Relaxed structures from a DFT study of Pd at the Σ3 (111)[1-10] symmetric tilt grain boundary in bcc Mo

They can include metastable forms and reference structures, such as a clean host or a free molecule. Learned potentials proposed many of the starting structures, and made any amorphous part.

A periodic cell (119 Mo and 1 Pd atoms), relaxed in r2SCAN with the first 20 atoms held:
120
Lattice="8.9117 0 0 4.4559 7.7178 0 0 0 27.8113" pbc="T T T"
Mo 3.343 1.931 0.007
Mo 7.799 1.931 0.007
Mo 5.571 5.79 0.007
Mo 10.027 5.79 0.007
Mo 1.059 0.777 1.217
Mo 5.514 0.777 1.217
Mo 3.287 4.636 1.217
Mo 7.742 4.636 1.217
Mo 5.517 3.34 1.918
Mo 9.973 3.34 1.918
Mo 7.745 7.199 1.918
Mo 12.201 7.199 1.918
Mo 5.622 3.091 25.906
Mo 10.078 3.091 25.906
Mo 7.85 6.95 25.906
Mo 12.306 6.95 25.906
Mo 1.17 0.511 26.603
Mo 5.626 0.511 26.603
Mo 3.398 4.37 26.603
Mo 7.854 4.37 26.603
Mo 3.286 2.061 2.861
Mo 7.742 2.059 2.86
Mo 5.513 5.92 2.861
Mo 9.97 5.92 2.861
Mo 1.063 0.765 3.791
Mo 5.518 0.765 3.791
Mo 3.29 4.624 3.791
Mo 7.746 4.625 3.791
Mo 5.517 3.343 4.681
Mo 9.971 3.343 4.681
Mo 7.744 7.2 4.682
Mo 12.2 7.201 4.683
Mo 3.288 2.052 5.587
Mo 7.744 2.051 5.585
Mo 5.514 5.91 5.585
Mo 9.974 5.91 5.585
Mo 1.064 0.765 6.504
Mo 5.516 0.765 6.504
Mo 3.29 4.619 6.505
Mo 7.746 4.621 6.505
Mo 5.522 3.337 7.414
Mo 9.971 3.337 7.414
Mo 7.746 7.191 7.41
Mo 12.202 7.193 7.421
Mo 3.291 2.047 8.325
Mo 7.748 2.043 8.33
Mo 5.515 5.909 8.329
Mo 9.98 5.909 8.329
Mo 1.07 0.762 9.242
Mo 5.513 0.761 9.242
Mo 3.291 4.608 9.242
Mo 7.747 4.616 9.238
Mo 5.527 3.327 10.124
Mo 9.975 3.326 10.128
Mo 7.75 7.173 10.122
Mo 12.206 7.18 10.14
Mo 3.292 2.042 11.056
Mo 7.749 2.03 11.056
Mo 5.506 5.905 11.061
Mo 9.989 5.903 11.059
Mo 1.084 0.751 12.017
Mo 5.51 0.751 12.01
Mo 3.297 4.59 12.031
Mo 7.755 4.6 11.989
Mo 5.553 3.332 12.682
Mo 9.948 3.332 12.698
Mo 7.752 7.147 12.662
Mo 12.203 7.185 12.704
Pd 3.348 1.935 13.911
Mo 7.796 1.933 13.904
Mo 5.574 5.783 13.919
Mo 10.021 5.784 13.913
Mo 5.64 3.127 15.145
Mo 7.842 6.932 15.122
Mo 12.302 6.957 15.118
Mo 10.045 3.126 15.16
Mo 1.172 0.548 15.801
Mo 5.604 0.546 15.793
Mo 3.386 4.381 15.813
Mo 7.842 4.401 15.835
Mo 3.391 1.815 16.766
Mo 7.845 1.801 16.761
Mo 5.609 5.682 16.767
Mo 10.084 5.685 16.766
Mo 5.624 3.108 17.699
Mo 10.065 3.11 17.701
Mo 7.845 6.961 17.694
Mo 12.3 6.967 17.682
Mo 1.171 0.53 18.581
Mo 5.613 0.53 18.582
Mo 3.392 4.377 18.582
Mo 7.848 4.385 18.586
Mo 3.393 1.814 19.497
Mo 7.848 1.809 19.494
Mo 5.617 5.676 19.492
Mo 10.081 5.676 19.492
Mo 5.624 3.098 20.41
Mo 10.074 3.098 20.411
Mo 7.849 6.951 20.408
Mo 12.305 6.954 20.401
Mo 1.169 0.522 21.318
Mo 5.619 0.522 21.318
Mo 3.394 4.377 21.318
Mo 7.85 4.381 21.317
Mo 3.396 1.801 22.235
Mo 7.851 1.8 22.237
Mo 5.622 5.662 22.237
Mo 10.081 5.662 22.237
Mo 5.625 3.087 23.141
Mo 10.079 3.087 23.141
Mo 7.852 6.946 23.141
Mo 12.308 6.946 23.139
Mo 1.166 0.521 24.031
Mo 5.623 0.521 24.032
Mo 3.395 4.38 24.032
Mo 7.851 4.38 24.031
Mo 3.398 1.796 24.961
Mo 7.854 1.795 24.962
Mo 5.625 5.655 24.962
Mo 10.082 5.655 24.962

A periodic cell (119 Mo and 1 Pd atoms), relaxed in r2SCAN with the first 20 atoms held:
120
Lattice="8.9117 0 0 4.4559 7.7178 0 0 0 27.8113" pbc="T T T"
Mo 3.343 1.931 0.007
Mo 7.799 1.931 0.007
Mo 5.571 5.79 0.007
Mo 10.027 5.79 0.007
Mo 1.059 0.777 1.217
Mo 5.514 0.777 1.217
Mo 3.287 4.636 1.217
Mo 7.742 4.636 1.217
Mo 5.517 3.34 1.918
Mo 9.973 3.34 1.918
Mo 7.745 7.199 1.918
Mo 12.201 7.199 1.918
Mo 5.622 3.091 25.906
Mo 10.078 3.091 25.906
Mo 7.85 6.95 25.906
Mo 12.306 6.95 25.906
Mo 1.17 0.511 26.603
Mo 5.626 0.511 26.603
Mo 3.398 4.37 26.603
Mo 7.854 4.37 26.603
Mo 3.286 2.063 2.86
Mo 7.743 2.063 2.86
Mo 5.514 5.923 2.86
Mo 9.97 5.922 2.861
Mo 1.063 0.769 3.792
Mo 5.519 0.769 3.79
Mo 3.291 4.629 3.788
Mo 7.748 4.629 3.788
Mo 5.517 3.348 4.681
Mo 9.973 3.35 4.686
Mo 7.746 7.207 4.686
Mo 12.2 7.207 4.686
Mo 3.288 2.059 5.586
Mo 7.747 2.059 5.586
Mo 5.517 5.919 5.588
Mo 9.974 5.918 5.587
Mo 1.063 0.772 6.505
Mo 5.519 0.769 6.509
Mo 3.289 4.633 6.507
Mo 7.749 4.633 6.508
Mo 5.52 3.344 7.389
Mo 9.975 3.342 7.419
Mo 7.747 7.207 7.417
Mo 12.205 7.208 7.419
Mo 3.281 2.052 8.334
Mo 7.761 2.052 8.335
Mo 5.521 5.932 8.333
Mo 9.977 5.918 8.344
Mo 5.519 0.779 9.243
Mo 3.302 4.627 9.238
Mo 7.74 4.629 9.238
Mo 1.066 0.769 9.267
Mo 5.523 3.342 10.008
Mo 9.981 3.334 10.145
Mo 7.743 7.196 10.139
Mo 12.216 7.194 10.142
Mo 9.978 5.912 11.046
Mo 3.326 2.078 11.087
Mo 7.72 2.075 11.079
Mo 5.522 5.87 11.1
Mo 5.523 0.704 12.034
Mo 1.072 0.762 12.029
Mo 3.274 4.642 12.077
Mo 7.783 4.648 12.066
Pd 5.531 3.307 12.547
Mo 9.977 3.342 12.691
Mo 7.758 7.198 12.694
Mo 12.201 7.201 12.694
Mo 3.344 1.92 13.946
Mo 7.809 1.919 13.934
Mo 5.575 5.781 13.967
Mo 10.028 5.786 13.963
Mo 5.612 3.114 15.024
Mo 10.085 3.08 15.112
Mo 7.833 6.939 15.112
Mo 12.324 6.933 15.111
Mo 5.62 0.558 15.792
Mo 3.41 4.368 15.844
Mo 7.823 4.365 15.825
Mo 1.161 0.531 15.851
Mo 7.84 1.802 16.746
Mo 3.404 1.8 16.754
Mo 5.623 5.654 16.767
Mo 10.078 5.66 16.761
Mo 5.621 3.09 17.681
Mo 10.075 3.095 17.699
Mo 7.853 6.952 17.692
Mo 12.299 6.954 17.695
Mo 1.167 0.516 18.585
Mo 5.625 0.517 18.582
Mo 3.398 4.368 18.587
Mo 7.849 4.367 18.584
Mo 3.395 1.801 19.487
Mo 7.85 1.802 19.486
Mo 5.624 5.661 19.487
Mo 10.079 5.661 19.487
Mo 5.623 3.087 20.403
Mo 10.079 3.087 20.408
Mo 7.851 6.944 20.406
Mo 12.308 6.944 20.407
Mo 1.168 0.511 21.318
Mo 5.624 0.512 21.314
Mo 3.396 4.371 21.317
Mo 7.852 4.371 21.316
Mo 3.398 1.794 22.235
Mo 7.853 1.794 22.234
Mo 5.625 5.653 22.236
Mo 10.081 5.654 22.236
Mo 5.626 3.081 23.14
Mo 10.081 3.082 23.142
Mo 7.854 6.941 23.14
Mo 12.309 6.941 23.141
Mo 1.167 0.517 24.03
Mo 5.624 0.517 24.031
Mo 3.396 4.375 24.03
Mo 7.851 4.375 24.031
Mo 3.399 1.793 24.964
Mo 7.854 1.794 24.964
Mo 5.627 5.652 24.963
Mo 10.082 5.653 24.963

A periodic cell (119 Mo and 1 Pd atoms), relaxed in r2SCAN with the first 20 atoms held:
120
Lattice="8.9117 0 0 4.4559 7.7178 0 0 0 27.8113" pbc="T T T"
Mo 3.343 1.931 0.007
Mo 7.799 1.931 0.007
Mo 5.571 5.79 0.007
Mo 10.027 5.79 0.007
Mo 1.059 0.777 1.217
Mo 5.514 0.777 1.217
Mo 3.287 4.636 1.217
Mo 7.742 4.636 1.217
Mo 5.517 3.34 1.918
Mo 9.973 3.34 1.918
Mo 7.745 7.199 1.918
Mo 12.201 7.199 1.918
Mo 5.622 3.091 25.906
Mo 10.078 3.091 25.906
Mo 7.85 6.95 25.906
Mo 12.306 6.95 25.906
Mo 1.17 0.511 26.603
Mo 5.626 0.511 26.603
Mo 3.398 4.37 26.603
Mo 7.854 4.37 26.603
Mo 3.285 2.062 2.859
Mo 7.74 2.062 2.859
Mo 5.513 5.921 2.859
Mo 9.969 5.921 2.859
Mo 1.061 0.767 3.792
Mo 5.516 0.767 3.792
Mo 3.289 4.626 3.792
Mo 7.744 4.626 3.792
Mo 5.513 3.346 4.682
Mo 9.969 3.346 4.682
Mo 7.741 7.204 4.681
Mo 12.197 7.204 4.681
Mo 3.284 2.056 5.586
Mo 7.74 2.055 5.585
Mo 5.512 5.913 5.587
Mo 9.969 5.914 5.586
Mo 1.057 0.768 6.503
Mo 5.513 0.767 6.504
Mo 3.284 4.626 6.507
Mo 7.741 4.626 6.506
Mo 5.513 3.339 7.418
Mo 9.968 3.34 7.415
Mo 7.741 7.199 7.413
Mo 12.196 7.2 7.414
Mo 3.284 2.055 8.335
Mo 7.741 2.054 8.334
Mo 5.512 5.912 8.335
Mo 9.968 5.912 8.334
Mo 1.057 0.763 9.237
Mo 5.51 0.771 9.235
Mo 3.288 4.624 9.24
Mo 7.734 4.625 9.238
Mo 5.514 3.332 10.141
Mo 9.971 3.334 10.13
Mo 7.743 7.186 10.124
Mo 12.197 7.184 10.126
Mo 3.288 2.059 11.063
Mo 7.736 2.056 11.056
Mo 5.51 5.899 11.078
Mo 9.968 5.909 11.06
Mo 1.063 0.748 11.971
Mo 5.514 0.778 11.974
Mo 3.318 4.597 12.024
Mo 7.716 4.601 12.006
Mo 9.96 3.322 12.707
Mo 7.742 7.208 12.708
Mo 12.193 7.214 12.71
Mo 5.523 3.308 12.798
Mo 3.33 1.93 13.874
Mo 7.79 1.931 13.86
Mo 5.56 5.797 13.891
Mo 10.018 5.785 13.859
Mo 10.071 3.095 15.127
Mo 7.841 6.942 15.13
Mo 12.297 6.941 15.128
Pd 5.597 3.111 15.275
Mo 5.615 0.49 15.74
Mo 1.156 0.525 15.793
Mo 3.334 4.406 15.785
Mo 7.88 4.397 15.765
Mo 3.422 1.821 16.733
Mo 7.804 1.824 16.724
Mo 5.615 5.627 16.744
Mo 10.069 5.663 16.774
Mo 10.066 3.088 17.682
Mo 7.839 6.959 17.678
Mo 12.299 6.962 17.68
Mo 5.615 3.09 17.814
Mo 1.159 0.518 18.556
Mo 5.618 0.525 18.583
Mo 3.393 4.369 18.582
Mo 7.84 4.367 18.583
Mo 3.376 1.798 19.489
Mo 7.857 1.798 19.49
Mo 5.617 5.676 19.486
Mo 10.073 5.664 19.478
Mo 5.618 3.088 20.432
Mo 10.074 3.085 20.404
Mo 7.843 6.948 20.402
Mo 12.304 6.947 20.403
Mo 1.164 0.512 21.317
Mo 5.619 0.512 21.313
Mo 3.389 4.376 21.314
Mo 7.85 4.376 21.314
Mo 3.392 1.796 22.235
Mo 7.85 1.796 22.234
Mo 5.621 5.657 22.235
Mo 10.077 5.656 22.234
Mo 5.622 3.083 23.141
Mo 10.078 3.084 23.135
Mo 7.851 6.942 23.136
Mo 12.305 6.942 23.136
Mo 1.165 0.518 24.031
Mo 5.621 0.517 24.033
Mo 3.392 4.377 24.034
Mo 7.85 4.377 24.034
Mo 3.397 1.794 24.962
Mo 7.854 1.794 24.963
Mo 5.625 5.654 24.962
Mo 10.081 5.653 24.961

A periodic cell (120 Mo and 1 Pd atoms), relaxed in r2SCAN with the first 20 atoms held:
121
Lattice="8.9117 0 0 4.4559 7.7178 0 0 0 27.8113" pbc="T T T"
Mo 3.343 1.931 0.007
Mo 7.799 1.931 0.007
Mo 5.571 5.79 0.007
Mo 10.027 5.79 0.007
Mo 1.059 0.777 1.217
Mo 5.514 0.777 1.217
Mo 3.287 4.636 1.217
Mo 7.742 4.636 1.217
Mo 5.517 3.34 1.918
Mo 9.973 3.34 1.918
Mo 7.745 7.199 1.918
Mo 12.201 7.199 1.918
Mo 5.622 3.091 25.906
Mo 10.078 3.091 25.906
Mo 7.85 6.95 25.906
Mo 12.306 6.95 25.906
Mo 1.17 0.511 26.603
Mo 5.626 0.511 26.603
Mo 3.398 4.37 26.603
Mo 7.854 4.37 26.603
Mo 3.287 2.059 2.839
Mo 7.742 2.059 2.839
Mo 5.515 5.917 2.839
Mo 9.97 5.918 2.835
Mo 1.065 0.762 3.766
Mo 5.52 0.762 3.769
Mo 3.292 4.62 3.769
Mo 7.748 4.62 3.77
Mo 5.518 3.338 4.644
Mo 9.974 3.341 4.642
Mo 7.749 7.195 4.642
Mo 12.2 7.195 4.642
Mo 3.293 2.047 5.541
Mo 7.746 2.047 5.54
Mo 5.519 5.902 5.541
Mo 9.975 5.903 5.538
Mo 1.066 0.755 6.442
Mo 5.522 0.757 6.458
Mo 3.296 4.613 6.459
Mo 7.747 4.614 6.459
Mo 5.523 3.326 7.361
Mo 9.979 3.336 7.354
Mo 7.76 7.18 7.352
Mo 12.197 7.18 7.352
Mo 3.305 2.042 8.261
Mo 7.744 2.042 8.261
Mo 5.524 5.886 8.264
Mo 9.981 5.895 8.258
Mo 1.069 0.747 9.078
Mo 5.525 0.74 9.18
Mo 3.295 4.606 9.181
Mo 7.756 4.607 9.181
Mo 7.786 7.153 10.046
Mo 12.182 7.152 10.048
Mo 5.529 3.31 10.068
Mo 9.985 3.348 10.05
Mo 3.307 2.032 10.957
Mo 7.749 2.031 10.954
Mo 5.527 5.873 10.963
Mo 9.988 5.874 11.01
Mo 1.071 0.745 11.546
Mo 5.533 0.725 11.929
Mo 3.311 4.582 11.94
Mo 7.756 4.583 11.934
Mo 7.774 7.148 12.643
Mo 5.535 3.288 12.668
Mo 9.989 3.29 12.681
Mo 12.211 7.153 12.657
Pd 1.106 0.637 13.911
Mo 3.436 1.988 13.909
Mo 7.697 1.995 13.89
Mo 5.572 5.67 13.941
Mo 10.023 5.79 13.914
Mo 7.827 6.997 15.144
Mo 5.598 3.141 15.154
Mo 10.059 3.15 15.182
Mo 12.282 6.991 15.157
Mo 5.604 0.57 15.883
Mo 3.376 4.42 15.894
Mo 7.83 4.419 15.889
Mo 1.157 0.544 16.277
Mo 10.061 5.705 16.814
Mo 3.391 1.841 16.865
Mo 7.827 1.842 16.861
Mo 5.61 5.689 16.869
Mo 5.609 3.125 17.756
Mo 10.065 3.158 17.777
Mo 7.87 6.964 17.774
Mo 12.262 6.966 17.774
Mo 5.613 0.541 18.641
Mo 3.38 4.405 18.643
Mo 7.845 4.404 18.643
Mo 1.157 0.542 18.745
Mo 3.394 1.834 19.561
Mo 7.833 1.834 19.56
Mo 5.614 5.678 19.562
Mo 10.07 5.688 19.565
Mo 5.615 3.109 20.461
Mo 10.072 3.119 20.471
Mo 7.853 6.963 20.469
Mo 12.29 6.963 20.47
Mo 1.161 0.532 21.38
Mo 5.617 0.534 21.363
Mo 3.392 4.39 21.364
Mo 7.843 4.39 21.364
Mo 3.394 1.811 22.281
Mo 7.846 1.811 22.28
Mo 5.62 5.667 22.282
Mo 10.075 5.67 22.284
Mo 5.622 3.094 23.178
Mo 10.077 3.097 23.18
Mo 7.851 6.951 23.181
Mo 12.303 6.951 23.181
Mo 1.164 0.525 24.056
Mo 5.621 0.525 24.053
Mo 3.393 4.384 24.053
Mo 7.849 4.384 24.053
Mo 3.397 1.799 24.983
Mo 7.852 1.799 24.984
Mo 5.625 5.657 24.985
Mo 10.081 5.657 24.987

A periodic cell (119 Mo and 1 Pd atoms), relaxed in r2SCAN with the first 20 atoms held:
120
Lattice="8.9117 0 0 4.4559 7.7178 0 0 0 27.8113" pbc="T T T"
Mo 3.343 1.931 0.007
Mo 7.799 1.931 0.007
Mo 5.571 5.79 0.007
Mo 10.027 5.79 0.007
Mo 1.059 0.777 1.217
Mo 5.514 0.777 1.217
Mo 3.287 4.636 1.217
Mo 7.742 4.636 1.217
Mo 5.517 3.34 1.918
Mo 9.973 3.34 1.918
Mo 7.745 7.199 1.918
Mo 12.201 7.199 1.918
Mo 5.622 3.091 25.906
Mo 10.078 3.091 25.906
Mo 7.85 6.95 25.906
Mo 12.306 6.95 25.906
Mo 1.17 0.511 26.603
Mo 5.626 0.511 26.603
Mo 3.398 4.37 26.603
Mo 7.854 4.37 26.603
Mo 3.286 2.061 2.859
Mo 7.742 2.06 2.859
Mo 5.514 5.919 2.859
Mo 9.97 5.919 2.859
Mo 1.063 0.764 3.792
Mo 5.519 0.764 3.792
Mo 3.291 4.623 3.793
Mo 7.747 4.623 3.793
Mo 5.517 3.341 4.681
Mo 9.972 3.341 4.68
Mo 7.744 7.2 4.681
Mo 12.2 7.2 4.681
Mo 3.289 2.049 5.585
Mo 7.745 2.049 5.585
Mo 5.517 5.909 5.585
Mo 9.973 5.909 5.587
Mo 1.062 0.762 6.506
Mo 5.518 0.762 6.505
Mo 3.29 4.62 6.505
Mo 7.746 4.62 6.505
Mo 5.519 3.333 7.414
Mo 9.975 3.331 7.415
Mo 7.746 7.192 7.416
Mo 12.205 7.192 7.416
Mo 3.291 2.044 8.332
Mo 7.748 2.045 8.332
Mo 5.52 5.906 8.332
Mo 9.975 5.905 8.331
Mo 1.065 0.755 9.245
Mo 5.52 0.754 9.242
Mo 3.292 4.614 9.241
Mo 7.748 4.614 9.241
Mo 5.523 3.319 10.114
Mo 9.978 3.319 10.127
Mo 7.75 7.179 10.136
Mo 12.207 7.18 10.133
Mo 3.296 2.035 11.066
Mo 7.75 2.035 11.068
Mo 5.523 5.897 11.064
Mo 9.977 5.898 11.069
Mo 1.067 0.744 12.01
Mo 5.525 0.74 11.989
Mo 3.297 4.6 11.976
Mo 7.755 4.601 11.98
Mo 5.524 3.32 12.68
Mo 9.982 3.317 12.71
Mo 7.752 7.17 12.721
Mo 12.208 7.167 12.715
Mo 3.328 1.928 13.934
Mo 7.811 1.923 13.938
Mo 5.565 5.792 13.929
Mo 10.021 5.792 13.912
Mo 5.612 3.109 15.109
Mo 10.062 3.179 15.143
Mo 12.246 6.958 15.149
Mo 7.882 6.956 15.155
Pd 1.145 0.575 15.414
Mo 5.61 0.541 15.862
Mo 3.375 4.412 15.851
Mo 7.844 4.412 15.855
Mo 5.615 5.678 16.741
Mo 3.395 1.826 16.752
Mo 7.831 1.828 16.76
Mo 10.071 5.683 16.771
Mo 5.614 3.114 17.718
Mo 10.07 3.085 17.694
Mo 7.825 6.978 17.705
Mo 12.318 6.98 17.7
Mo 1.163 0.528 18.575
Mo 5.617 0.533 18.59
Mo 3.392 4.389 18.586
Mo 7.843 4.389 18.587
Mo 3.392 1.819 19.49
Mo 7.845 1.818 19.49
Mo 5.618 5.673 19.491
Mo 10.076 5.674 19.482
Mo 5.619 3.099 20.41
Mo 10.075 3.1 20.408
Mo 7.849 6.956 20.411
Mo 12.302 6.957 20.41
Mo 1.165 0.523 21.302
Mo 5.621 0.52 21.319
Mo 3.39 4.383 21.318
Mo 7.851 4.383 21.318
Mo 3.395 1.804 22.233
Mo 7.85 1.804 22.233
Mo 5.622 5.662 22.234
Mo 10.078 5.662 22.239
Mo 5.623 3.089 23.14
Mo 10.079 3.083 23.138
Mo 7.847 6.95 23.138
Mo 12.311 6.95 23.138
Mo 1.166 0.521 24.034
Mo 5.622 0.522 24.031
Mo 3.394 4.381 24.031
Mo 7.85 4.381 24.031
Mo 3.399 1.797 24.963
Mo 7.852 1.797 24.963
Mo 5.626 5.655 24.963
Mo 10.082 5.654 24.958

A periodic cell (119 Mo and 1 Pd atoms), relaxed in r2SCAN with the first 20 atoms held:
120
Lattice="8.9117 0 0 4.4559 7.7178 0 0 0 27.8113" pbc="T T T"
Mo 3.343 1.931 0.007
Mo 7.799 1.931 0.007
Mo 5.571 5.79 0.007
Mo 10.027 5.79 0.007
Mo 1.059 0.777 1.217
Mo 5.514 0.777 1.217
Mo 3.287 4.636 1.217
Mo 7.742 4.636 1.217
Mo 5.517 3.34 1.918
Mo 9.973 3.34 1.918
Mo 7.745 7.199 1.918
Mo 12.201 7.199 1.918
Mo 5.622 3.091 25.906
Mo 10.078 3.091 25.906
Mo 7.85 6.95 25.906
Mo 12.306 6.95 25.906
Mo 1.17 0.511 26.603
Mo 5.626 0.511 26.603
Mo 3.398 4.37 26.603
Mo 7.854 4.37 26.603
Mo 3.287 2.061 2.859
Mo 7.741 2.061 2.859
Mo 5.514 5.919 2.86
Mo 9.97 5.919 2.865
Mo 1.062 0.765 3.789
Mo 5.519 0.765 3.791
Mo 3.29 4.624 3.792
Mo 7.746 4.624 3.791
Mo 5.516 3.342 4.683
Mo 9.972 3.337 4.683
Mo 7.74 7.204 4.684
Mo 12.204 7.204 4.684
Mo 3.289 2.051 5.588
Mo 7.743 2.051 5.589
Mo 5.516 5.91 5.587
Mo 9.972 5.91 5.583
Mo 1.061 0.764 6.519
Mo 5.517 0.76 6.504
Mo 3.286 4.623 6.503
Mo 7.748 4.623 6.504
Mo 5.518 3.334 7.413
Mo 9.974 3.336 7.411
Mo 7.747 7.191 7.414
Mo 12.201 7.191 7.413
Mo 3.294 2.046 8.332
Mo 7.744 2.047 8.332
Mo 5.519 5.904 8.331
Mo 9.974 5.91 8.34
Mo 1.062 0.759 9.248
Mo 5.52 0.759 9.238
Mo 3.293 4.613 9.234
Mo 7.745 4.612 9.235
Mo 5.523 3.321 10.105
Mo 9.977 3.303 10.116
Mo 7.727 7.192 10.128
Mo 12.227 7.192 10.124
Mo 3.3 2.042 11.073
Mo 7.745 2.04 11.081
Mo 5.521 5.882 11.062
Mo 9.977 5.897 11.053
Mo 5.528 0.73 11.971
Mo 3.291 4.601 11.961
Mo 7.763 4.6 11.967
Pd 1.082 0.717 12.4
Mo 5.52 3.318 12.712
Mo 9.986 3.36 12.666
Mo 7.799 7.138 12.679
Mo 12.168 7.136 12.675
Mo 3.332 1.919 13.891
Mo 7.8 1.923 13.899
Mo 5.569 5.805 13.881
Mo 10.026 5.781 13.915
Mo 5.617 3.106 15.141
Mo 10.066 3.112 15.1
Mo 7.845 6.969 15.11
Mo 12.292 6.972 15.108
Mo 1.16 0.536 15.814
Mo 5.613 0.54 15.849
Mo 3.385 4.399 15.833
Mo 7.842 4.4 15.841
Mo 3.387 1.821 16.756
Mo 7.846 1.82 16.76
Mo 5.615 5.678 16.753
Mo 10.073 5.676 16.754
Mo 5.615 3.108 17.708
Mo 10.072 3.107 17.686
Mo 7.842 6.967 17.695
Mo 12.3 6.966 17.691
Mo 1.163 0.528 18.578
Mo 5.618 0.528 18.581
Mo 3.392 4.388 18.582
Mo 7.846 4.388 18.582
Mo 3.39 1.815 19.49
Mo 7.849 1.814 19.49
Mo 5.619 5.674 19.491
Mo 10.076 5.672 19.49
Mo 5.62 3.097 20.408
Mo 10.076 3.095 20.406
Mo 7.847 6.957 20.407
Mo 12.305 6.957 20.407
Mo 1.166 0.52 21.316
Mo 5.621 0.521 21.317
Mo 3.394 4.38 21.316
Mo 7.849 4.38 21.317
Mo 3.394 1.802 22.236
Mo 7.851 1.802 22.237
Mo 5.622 5.662 22.236
Mo 10.079 5.66 22.234
Mo 5.624 3.088 23.142
Mo 10.08 3.087 23.141
Mo 7.852 6.946 23.142
Mo 12.307 6.946 23.142
Mo 1.166 0.521 24.031
Mo 5.622 0.521 24.029
Mo 3.394 4.38 24.03
Mo 7.85 4.38 24.029
Mo 3.398 1.796 24.963
Mo 7.854 1.796 24.963
Mo 5.626 5.655 24.963
Mo 10.081 5.655 24.963

A slab (120 Mo and 1 Pd atoms), relaxed in r2SCAN with the first 20 atoms held:
121
Lattice="8.9117 0 0 4.4559 7.7178 0 0 0 39.11" pbc="T T F"
Mo 5.629 3.098 18.113
Mo 10.085 3.098 18.113
Mo 7.857 6.957 18.113
Mo 12.313 6.957 18.113
Mo 1.177 0.522 18.783
Mo 5.633 0.522 18.783
Mo 3.405 4.381 18.783
Mo 7.861 4.381 18.783
Mo 3.335 1.945 20.019
Mo 7.791 1.945 20.019
Mo 5.563 5.804 20.019
Mo 10.019 5.804 20.019
Mo 1.04 0.786 21.205
Mo 5.496 0.786 21.205
Mo 3.268 4.644 21.205
Mo 7.724 4.644 21.205
Mo 5.498 3.351 21.928
Mo 9.954 3.351 21.928
Mo 7.726 7.21 21.928
Mo 12.182 7.21 21.928
Pd 3.404 4.37 5.473
Mo 3.405 1.771 6.481
Mo 7.861 1.8 6.476
Mo 5.658 5.675 6.48
Mo 10.062 5.676 6.479
Mo 5.623 3.097 7.196
Mo 10.098 3.097 7.196
Mo 7.861 6.948 7.215
Mo 12.317 6.936 7.196
Mo 1.181 0.513 7.922
Mo 5.629 0.513 7.922
Mo 7.861 4.378 7.923
Mo 3.405 4.376 8.063
Mo 3.405 1.809 8.948
Mo 7.861 1.804 8.929
Mo 5.63 5.661 8.95
Mo 10.093 5.66 8.95
Mo 5.643 3.084 9.847
Mo 10.079 3.084 9.847
Mo 12.317 6.96 9.846
Mo 7.861 6.949 9.85
Mo 1.176 0.519 10.781
Mo 5.635 0.519 10.781
Mo 3.406 4.378 10.82
Mo 7.861 4.376 10.782
Mo 3.406 1.806 11.69
Mo 7.861 1.805 11.692
Mo 5.633 5.664 11.69
Mo 10.09 5.664 11.69
Mo 5.638 3.086 12.612
Mo 10.086 3.086 12.612
Mo 7.862 6.948 12.615
Mo 12.318 6.952 12.613
Mo 1.179 0.515 13.51
Mo 5.633 0.515 13.51
Mo 3.406 4.375 13.509
Mo 7.862 4.377 13.51
Mo 3.407 1.801 14.42
Mo 7.863 1.8 14.42
Mo 5.635 5.66 14.421
Mo 10.09 5.66 14.421
Mo 5.635 3.089 15.322
Mo 10.09 3.089 15.322
Mo 7.863 6.948 15.322
Mo 12.319 6.949 15.322
Mo 1.176 0.524 16.219
Mo 5.631 0.524 16.219
Mo 3.404 4.383 16.221
Mo 7.86 4.383 16.219
Mo 3.407 1.802 17.154
Mo 7.863 1.802 17.155
Mo 5.635 5.66 17.154
Mo 10.091 5.66 17.154
Mo 3.266 2.073 22.866
Mo 7.722 2.073 22.866
Mo 5.494 5.932 22.865
Mo 9.95 5.932 22.865
Mo 1.042 0.782 23.8
Mo 5.497 0.782 23.8
Mo 3.27 4.641 23.8
Mo 7.725 4.641 23.8
Mo 5.494 3.359 24.684
Mo 9.949 3.359 24.684
Mo 7.722 7.218 24.684
Mo 12.177 7.218 24.684
Mo 3.266 2.07 25.587
Mo 7.722 2.07 25.587
Mo 5.494 5.929 25.587
Mo 9.95 5.929 25.587
Mo 1.039 0.783 26.494
Mo 5.495 0.783 26.494
Mo 3.267 4.642 26.494
Mo 7.723 4.642 26.494
Mo 5.495 3.357 27.411
Mo 9.951 3.357 27.411
Mo 7.723 7.216 27.411
Mo 12.179 7.216 27.411
Mo 3.267 2.071 28.325
Mo 7.722 2.071 28.325
Mo 5.495 5.93 28.325
Mo 9.95 5.93 28.325
Mo 1.039 0.782 29.26
Mo 5.495 0.782 29.26
Mo 3.267 4.641 29.26
Mo 7.723 4.641 29.26
Mo 5.495 3.355 30.153
Mo 9.951 3.355 30.153
Mo 7.723 7.214 30.153
Mo 12.178 7.214 30.153
Mo 3.267 2.066 31.159
Mo 7.723 2.066 31.159
Mo 5.495 5.925 31.159
Mo 9.951 5.925 31.159
Mo 1.039 0.782 31.882
Mo 5.495 0.782 31.882
Mo 3.267 4.64 31.882
Mo 7.723 4.64 31.882
Mo 5.495 3.349 32.606
Mo 9.951 3.349 32.606
Mo 7.723 7.208 32.606
Mo 12.179 7.208 32.606
